Relaxed structures from a DFT study of interstitial N at the 30° Shockley partial in Si (Fd-3m)

They can include metastable forms and reference structures, such as a clean host or a free molecule. Learned potentials proposed many of the starting structures, and made any amorphous part.

The defect in the dipole's cell (NSi576, charge -3), relaxed in r2SCAN:
577
Lattice="20.5541 -18.8822 0.9265 19.5229 18.8822 -0.7957 0 0 15.3992" pbc="T T T"
Si 11.984 9.032 -0.316
Si 27.565 9.821 -0.266
Si 16.489 5.886 -0.158
Si 25.372 6.673 -0.19
Si 25.357 9.021 -0.189
Si 14.224 9.814 -0.201
Si 14.247 12.182 -0.169
Si 16.542 3.53 -0.095
Si 23.162 5.884 -0.139
Si 18.715 6.667 -0.133
Si 18.698 9.023 -0.141
Si 20.923 9.805 -0.138
Si 20.936 12.162 -0.103
Si 23.156 12.947 -0.13
Si 16.491 12.954 -0.109
Si 23.195 15.303 -0.058
Si 16.549 15.314 -0.024
Si 18.794 16.104 -0.005
Si 12.381 -0.416 0.147
Si 14.551 0.386 0.071
Si 25.719 -2.733 0.209
Si 30.276 -3.435 0.319
Si 12.43 -2.783 0.275
Si 28.079 -6.653 0.399
Si 10.29 -6.037 0.44
Si 10.291 -3.728 0.444
Si 30.306 -5.818 0.503
Si 8.05 -6.729 0.559
Si 5.88 -2.777 0.678
Si 32.533 -2.722 0.87
Si 5.954 -0.396 0.855
Si 3.789 0.407 0.948
Si 39.543 -0.409 1.074
Si 37.35 0.393 1.127
Si 4.066 2.763 1.169
Si 6.335 3.53 1.249
Si 32.786 -0.384 1.282
Si 6.38 5.896 1.323
Si 33.1 3.605 1.429
Si 33.13 5.943 1.477
Si 8.627 6.657 1.516
Si 30.893 2.858 1.634
Si 28.696 6.712 1.602
Si 28.687 9.05 1.63
Si 10.87 9.861 1.577
Si 9.189 -0.626 1.724
Si 10.947 2.693 1.676
Si 13.128 5.879 1.675
Si 26.495 5.898 1.725
Si 15.348 9.031 1.735
Si 24.247 9.799 1.746
Si 28.726 -0.246 1.767
Si 24.337 2.747 1.83
Si 13.17 3.517 1.757
Si 26.537 3.546 1.766
Si 19.832 5.88 1.799
Si 15.358 6.669 1.751
Si 22.049 6.664 1.788
Si 22.03 9.017 1.783
Si 17.581 9.81 1.781
Si 24.252 12.148 1.777
Si 17.6 12.17 1.817
Si 19.831 12.952 1.831
Si 24.462 0.394 1.912
Si 17.669 2.74 1.851
Si 19.885 3.525 1.853
Si 19.887 15.31 1.909
Si 22.112 16.105 1.89
Si 29.024 -2.533 2.023
Si 15.596 -0.406 2.041
Si 22.26 -0.401 1.96
Si 11.249 0.367 2.044
Si 17.799 0.388 1.998
Si 17.958 -16.12 2.099
Si 20.185 -15.323 2.084
Si 20.182 -3.538 2.113
Si 15.73 -2.758 2.134
Si 22.399 -2.754 2.111
Si 20.241 -12.965 2.156
Si 15.819 -12.161 2.207
Si 22.471 -12.179 2.173
Si 15.825 -9.812 2.234
Si 22.492 -9.819 2.202
Si 18.041 -9.03 2.198
Si 24.723 -9.035 2.248
Si 18.021 -6.678 2.186
Si 24.723 -6.671 2.225
Si 20.238 -5.893 2.174
Si 13.533 -3.558 2.2
Si 26.869 -3.497 2.155
Si 30.84 0.592 2.226
Si 11.387 -9.067 2.35
Si 13.576 -5.911 2.25
Si 26.949 -5.862 2.298
Si 9.174 -2.886 2.335
Si 29.199 -9.842 2.4
Si 11.378 -6.729 2.376
Si 31.437 -6.636 2.476
Si 6.942 -5.959 2.503
Si 6.965 -3.62 2.553
Si 33.691 -5.898 2.675
Si 7.258 0.363 2.704
Si 33.713 -3.536 2.779
Si 35.989 -2.777 2.831
Si 2.715 -0.408 2.865
Si 0.523 0.396 2.917
Si 36.27 -0.421 3.042
Si 34.099 0.372 3.132
Si 7.48 2.705 3.156
N 30.108 -2.512 3.274
Si 34.185 2.754 3.304
Si 32.022 6.712 3.421
Si 9.75 3.436 3.535
Si 29.788 3.701 3.532
Si 9.751 5.828 3.473
Si 29.783 6.011 3.537
Si 11.985 9.037 3.531
Si 11.984 6.656 3.573
Si 27.579 9.807 3.582
Si 14.309 2.731 3.72
Si 27.647 2.754 3.69
Si 16.484 5.882 3.691
Si 23.172 5.882 3.709
Si 18.71 6.665 3.717
Si 25.383 6.676 3.658
Si 18.697 9.022 3.706
Si 25.363 9.025 3.659
Si 14.225 9.816 3.651
Si 20.922 9.807 3.711
Si 14.248 12.184 3.685
Si 20.94 12.164 3.744
Si 23.163 12.95 3.717
Si 16.491 12.956 3.747
Si 27.69 0.382 3.782
Si 21.015 2.74 3.785
Si 16.534 3.524 3.756
Si 23.224 3.528 3.756
Si 16.546 15.316 3.829
Si 23.215 15.307 3.786
Si 18.786 16.104 3.847
Si 18.949 -0.4 3.913
Si 25.513 -0.397 3.882
Si 14.441 0.383 3.95
Si 21.152 0.387 3.886
Si 21.274 -16.117 4.001
Si 16.871 -15.321 4.046
Si 23.518 -15.323 4.027
Si 19.059 -2.753 4.027
Si 16.915 -12.964 4.114
Si 23.579 -12.963 4.1
Si 19.135 -12.177 4.09
Si 19.149 -9.82 4.12
Si 21.373 -9.036 4.123
Si 21.357 -6.679 4.107
Si 16.908 -5.897 4.112
Si 23.583 -5.896 4.132
Si 16.852 -3.545 4.057
Si 23.538 -3.539 4.06
Si 12.421 -2.779 4.131
Si 25.759 -2.742 4.084
Si 12.23 -0.434 4.051
Si 25.821 -12.185 4.165
Si 12.509 -9.839 4.246
Si 25.85 -9.817 4.185
Si 14.715 -9.035 4.169
Si 14.698 -6.686 4.163
Si 28.087 -9.022 4.297
Si 28.112 -6.64 4.252
Si 10.246 -5.917 4.297
Si 10.23 -3.556 4.307
Si 8.046 -6.728 4.41
Si 30.364 -5.85 4.406
Si 30.535 -3.476 4.546
Si 5.919 -2.795 4.52
Si 6.132 -0.433 4.643
Si 30.911 0.56 4.671
Si 32.77 -2.781 4.82
Si 3.924 0.39 4.751
Si 32.976 -0.422 5.039
Si 39.486 -0.408 4.962
Si 37.29 0.391 5.025
Si 4.085 2.754 5.007
Si 6.348 3.519 5.082
Si 6.388 5.889 5.163
Si 33.119 3.601 5.25
Si 33.134 5.94 5.321
Si 30.928 2.818 5.354
Si 8.633 6.653 5.361
Si 10.885 9.828 5.45
Si 10.919 2.677 5.542
Si 13.119 5.868 5.527
Si 28.692 6.716 5.496
Si 28.686 9.054 5.502
Si 28.977 -0.423 5.631
Si 13.153 3.501 5.61
Si 26.535 3.543 5.611
Si 19.833 5.881 5.645
Si 26.492 5.896 5.577
Si 15.353 6.66 5.601
Si 22.05 6.664 5.633
Si 15.348 9.022 5.584
Si 22.029 9.016 5.63
Si 17.582 9.804 5.63
Si 24.245 9.797 5.594
Si 24.247 12.146 5.63
Si 17.673 2.742 5.696
Si 24.335 2.744 5.688
Si 19.888 3.527 5.698
Si 17.608 12.164 5.664
Si 19.837 12.951 5.679
Si 22.123 16.106 5.73
Si 15.627 -0.407 5.846
Si 22.242 -0.404 5.839
Si 17.821 0.39 5.818
Si 24.438 0.39 5.808
Si 19.895 15.309 5.752
Si 20.178 -15.322 5.939
Si 17.948 -16.121 5.956
Si 20.236 -12.965 6.008
Si 22.467 -12.177 6.025
Si 18.041 -9.031 6.049
Si 18.019 -6.678 6.039
Si 20.236 -5.895 6.026
Si 13.539 -3.562 6.047
Si 20.177 -3.54 5.964
Si 15.735 -2.76 5.974
Si 22.392 -2.756 5.962
Si 11.094 0.347 5.992
Si 15.822 -12.162 6.052
Si 15.825 -9.813 6.084
Si 22.491 -9.817 6.052
Si 24.724 -9.035 6.098
Si 24.72 -6.672 6.072
Si 13.58 -5.914 6.092
Si 26.953 -5.88 6.145
Si 26.931 -3.516 6.055
Si 29.203 -9.846 6.248
Si 11.387 -9.071 6.174
Si 11.382 -6.734 6.177
Si 29.172 -2.728 6.241
Si 9.145 -2.874 6.312
Si 31.463 -6.684 6.351
Si 6.935 -5.962 6.356
Si 6.945 -3.625 6.431
Si 33.711 -5.917 6.552
Si 33.85 -3.558 6.713
Si 36.068 -2.771 6.736
Si 2.775 -0.406 6.662
Si 0.581 0.396 6.728
Si 7.092 0.391 6.658
Si 36.15 -0.399 6.945
Si 9.145 -0.621 6.967
Si 33.938 0.425 7.038
Si 7.449 2.722 7.026
Si 34.157 2.784 7.164
Si 9.743 5.83 7.328
Si 32.025 6.711 7.267
Si 9.733 3.443 7.391
Si 29.846 3.53 7.352
Si 29.827 5.894 7.373
Si 11.985 6.64 7.432
Si 11.995 9.013 7.394
Si 27.563 9.822 7.43
Si 27.653 2.751 7.524
Si 16.489 5.886 7.54
Si 25.373 6.671 7.505
Si 25.357 9.02 7.507
Si 14.235 9.797 7.508
Si 14.268 12.16 7.543
Si 27.85 0.401 7.57
Si 14.322 2.731 7.565
Si 21.006 2.739 7.634
Si 16.541 3.53 7.603
Si 23.214 3.53 7.605
Si 23.162 5.883 7.559
Si 18.714 6.667 7.565
Si 18.698 9.023 7.558
Si 20.922 9.806 7.56
Si 20.936 12.163 7.597
Si 16.508 12.946 7.599
Si 23.155 12.95 7.568
Si 23.193 15.305 7.642
Si 25.631 -0.397 7.704
Si 21.111 0.385 7.743
Si 16.607 15.304 7.705
Si 18.833 16.103 7.711
Si 21.288 -16.117 7.844
Si 12.379 -0.417 7.845
Si 18.908 -0.402 7.771
Si 14.549 0.386 7.768
Si 16.86 -15.32 7.902
Si 23.529 -15.326 7.867
Si 23.584 -12.966 7.944
Si 19.132 -12.177 7.941
Si 16.841 -3.544 7.907
Si 23.529 -3.535 7.905
Si 19.047 -2.755 7.876
Si 25.755 -2.747 7.93
Si 16.909 -12.963 7.966
Si 25.827 -12.194 8.009
Si 19.149 -9.82 7.97
Si 25.849 -9.824 8.033
Si 14.708 -9.039 8.019
Si 21.374 -9.035 7.974
Si 14.687 -6.689 8.014
Si 21.359 -6.678 7.956
Si 16.898 -5.897 7.963
Si 23.584 -5.894 7.979
Si 12.427 -2.784 7.972
Si 12.493 -9.824 8.095
Si 28.087 -9.037 8.148
Si 28.091 -6.657 8.102
Si 10.289 -6.037 8.138
Si 10.287 -3.728 8.141
Si 30.331 -5.844 8.224
Si 30.339 -3.455 8.207
Si 8.048 -6.728 8.257
Si 5.878 -2.776 8.377
Si 32.617 -2.724 8.565
Si 5.953 -0.396 8.554
Si 3.788 0.407 8.647
Si 39.55 -0.407 8.777
Si 37.358 0.399 8.829
Si 4.065 2.762 8.868
Si 6.334 3.528 8.948
Si 32.825 -0.375 8.983
Si 6.379 5.894 9.023
Si 33.11 3.607 9.129
Si 33.131 5.945 9.177
Si 8.627 6.65 9.217
Si 30.899 2.873 9.332
Si 28.695 6.712 9.293
Si 28.686 9.051 9.325
Si 10.877 9.835 9.286
Si 9.188 -0.626 9.422
Si 10.947 2.691 9.376
Si 13.132 5.871 9.38
Si 26.496 5.896 9.416
Si 15.355 9.022 9.444
Si 24.244 9.805 9.439
Si 17.666 2.741 9.548
Si 24.337 2.745 9.526
Si 13.171 3.511 9.458
Si 19.882 3.526 9.548
Si 26.538 3.542 9.45
Si 19.83 5.881 9.497
Si 15.362 6.662 9.455
Si 22.047 6.665 9.484
Si 22.029 9.018 9.481
Si 17.586 9.805 9.485
Si 17.608 12.164 9.525
Si 24.251 12.152 9.474
Si 19.838 12.95 9.536
Si 28.823 -0.377 9.597
Si 24.466 0.39 9.608
Si 19.906 15.307 9.625
Si 22.125 16.105 9.599
Si 15.592 -0.406 9.738
Si 22.261 -0.401 9.657
Si 11.248 0.365 9.743
Si 17.794 0.389 9.693
Si 17.963 -16.115 9.8
Si 20.19 -15.321 9.784
Si 20.173 -3.539 9.809
Si 15.726 -2.759 9.83
Si 22.387 -2.754 9.805
Si 20.242 -12.964 9.855
Si 15.821 -12.161 9.906
Si 22.472 -12.18 9.872
Si 15.824 -9.813 9.933
Si 22.49 -9.82 9.901
Si 18.041 -9.031 9.897
Si 24.723 -9.039 9.947
Si 18.019 -6.678 9.885
Si 24.711 -6.676 9.921
Si 13.575 -5.911 9.948
Si 20.235 -5.893 9.872
Si 13.53 -3.559 9.898
Si 26.898 -3.522 9.901
Si 30.883 0.612 9.943
Si 11.386 -9.068 10.047
Si 26.941 -5.885 9.997
Si 9.174 -2.886 10.034
Si 29.124 -2.698 10.015
Si 29.199 -9.85 10.102
Si 11.377 -6.729 10.075
Si 31.45 -6.667 10.178
Si 6.942 -5.958 10.201
Si 6.964 -3.619 10.252
Si 33.699 -5.908 10.375
Si 7.257 0.362 10.404
Si 33.749 -3.541 10.472
Si 36.019 -2.776 10.538
Si 2.717 -0.407 10.568
Si 0.526 0.398 10.621
Si 36.285 -0.418 10.747
Si 34.118 0.383 10.836
Si 7.479 2.704 10.856
Si 34.193 2.764 11.007
Si 32.023 6.715 11.12
Si 9.75 3.433 11.235
Si 29.782 3.716 11.222
Si 9.751 5.824 11.175
Si 29.781 6.025 11.232
Si 11.988 9.025 11.237
Si 11.986 6.647 11.277
Si 25.376 6.689 11.34
Si 27.579 9.809 11.278
Si 14.31 2.73 11.422
Si 27.637 2.778 11.379
Si 23.216 3.532 11.447
Si 16.486 5.879 11.394
Si 23.169 5.886 11.404
Si 18.711 6.663 11.418
Si 18.7 9.02 11.41
Si 25.359 9.034 11.35
Si 14.225 9.814 11.353
Si 20.924 9.805 11.412
Si 14.245 12.184 11.39
Si 20.944 12.162 11.448
Si 23.167 12.949 11.419
Si 16.489 12.954 11.449
Si 27.68 0.409 11.485
Si 21.009 2.743 11.479
Si 16.535 3.522 11.457
Si 16.544 15.314 11.541
Si 23.223 15.306 11.493
Si 18.942 -0.399 11.607
Si 25.508 -0.395 11.58
Si 14.441 0.382 11.65
Si 21.142 0.39 11.576
Si 18.786 16.104 11.554
Si 21.276 -16.116 11.703
Si 16.879 -15.316 11.748
Si 23.519 -15.323 11.727
Si 19.048 -2.753 11.721
Si 16.917 -12.96 11.814
Si 23.578 -12.964 11.801
Si 19.137 -12.175 11.79
Si 19.148 -9.819 11.819
Si 21.372 -9.036 11.823
Si 21.352 -6.68 11.806
Si 16.907 -5.897 11.811
Si 23.576 -5.898 11.83
Si 16.845 -3.545 11.753
Si 23.511 -3.541 11.75
Si 12.422 -2.779 11.83
Si 25.727 -2.742 11.78
Si 12.23 -0.434 11.751
Si 25.821 -12.187 11.865
Si 12.508 -9.836 11.944
Si 25.846 -9.819 11.886
Si 14.715 -9.033 11.868
Si 14.697 -6.685 11.862
Si 28.089 -6.655 11.949
Si 28.085 -9.035 11.999
Si 10.247 -5.916 11.996
Si 10.23 -3.555 12.007
Si 30.337 -3.446 11.959
Si 8.047 -6.727 12.108
Si 30.327 -5.835 12.057
Si 5.925 -2.796 12.223
Si 6.134 -0.433 12.344
Si 32.621 -2.737 12.385
Si 30.92 0.613 12.396
Si 3.926 0.39 12.453
Si 32.971 -0.402 12.73
Si 39.489 -0.409 12.665
Si 37.294 0.393 12.732
Si 4.085 2.754 12.709
Si 6.349 3.519 12.782
Si 6.387 5.888 12.864
Si 33.124 3.611 12.952
Si 33.136 5.948 13.023
Si 30.92 2.866 13.056
Si 8.632 6.651 13.062
Si 10.872 9.845 13.131
Si 10.92 2.677 13.243
Si 13.12 5.867 13.23
Si 28.689 6.724 13.194
Si 28.686 9.06 13.2
Si 28.954 -0.343 13.339
Si 13.155 3.5 13.312
Si 26.508 3.591 13.28
Si 19.834 5.88 13.347
Si 26.48 5.931 13.261
Si 15.353 6.66 13.303
Si 22.051 6.663 13.332
Si 15.347 9.024 13.286
Si 22.031 9.015 13.331
Si 17.581 9.804 13.331
Si 24.247 9.796 13.294
Si 24.249 12.144 13.331
Si 17.673 2.741 13.397
Si 24.323 2.755 13.38
Si 19.888 3.526 13.399
Si 17.605 12.164 13.366
Si 19.836 12.951 13.379
Si 22.122 16.105 13.433
Si 15.627 -0.406 13.546
Si 22.224 -0.4 13.529
Si 17.821 0.389 13.518
Si 24.414 0.4 13.494
Si 19.893 15.308 13.456
Si 20.18 -15.321 13.641
Si 17.95 -16.119 13.659
Si 20.237 -12.964 13.709
Si 22.467 -12.176 13.726
Si 18.041 -9.03 13.749
Si 18.018 -6.678 13.739
Si 20.234 -5.894 13.726
Si 13.539 -3.561 13.748
Si 20.162 -3.541 13.657
Si 26.894 -3.505 13.731
Si 15.735 -2.759 13.675
Si 22.37 -2.753 13.651
Si 11.096 0.347 13.693
Si 15.824 -12.158 13.752
Si 15.825 -9.81 13.784
Si 22.49 -9.816 13.752
Si 24.722 -9.033 13.798
Si 24.714 -6.669 13.77
Si 13.581 -5.912 13.792
Si 26.945 -5.872 13.842
Si 29.124 -2.68 13.756
Si 29.198 -9.849 13.95
Si 11.387 -9.068 13.873
Si 11.382 -6.732 13.876
Si 31.435 -6.656 14.029
Si 9.149 -2.874 14.014
Si 6.937 -5.964 14.057
Si 6.95 -3.626 14.134
Si 33.68 -5.891 14.232
Si 33.704 -3.523 14.35
Si 35.976 -2.769 14.396
Si 2.776 -0.407 14.364
Si 0.582 0.396 14.43
Si 7.095 0.392 14.358
Si 36.139 -0.403 14.64
Si 9.146 -0.621 14.668
Si 7.451 2.723 14.727
Si 33.927 0.413 14.751
Si 34.148 2.777 14.865
Si 9.743 5.833 15.028
Si 32.026 6.718 14.969
Si 9.735 3.445 15.092
Si 29.84 3.551 15.062
Si 29.826 5.909 15.074
Si 11.981 6.654 15.126
Si 27.769 0.526 15.209
Si 27.62 2.843 15.188
Si 14.323 2.732 15.267
Si 21.006 2.739 15.336
Si 23.213 3.532 15.306
Si 25.599 -0.379 15.385
Si 21.108 0.386 15.444
Si 21.288 -16.118 15.545
Si 18.907 -0.402 15.472
Si 16.853 -15.322 15.602
Si 23.529 -15.325 15.568
Si 23.584 -12.966 15.645
Si 19.131 -12.177 15.642
Si 16.844 -3.543 15.609
Si 23.507 -3.53 15.585
Si 19.05 -2.754 15.579
Si 16.907 -12.964 15.666
Si 25.826 -12.193 15.709
Si 19.149 -9.82 15.67
Si 25.846 -9.824 15.733
Si 14.71 -9.036 15.719
Si 21.373 -9.034 15.674
Si 14.688 -6.687 15.715
Si 21.361 -6.676 15.656
Si 16.899 -5.896 15.664
Si 23.586 -5.889 15.682
Si 12.495 -9.819 15.795
Si 28.082 -9.032 15.847
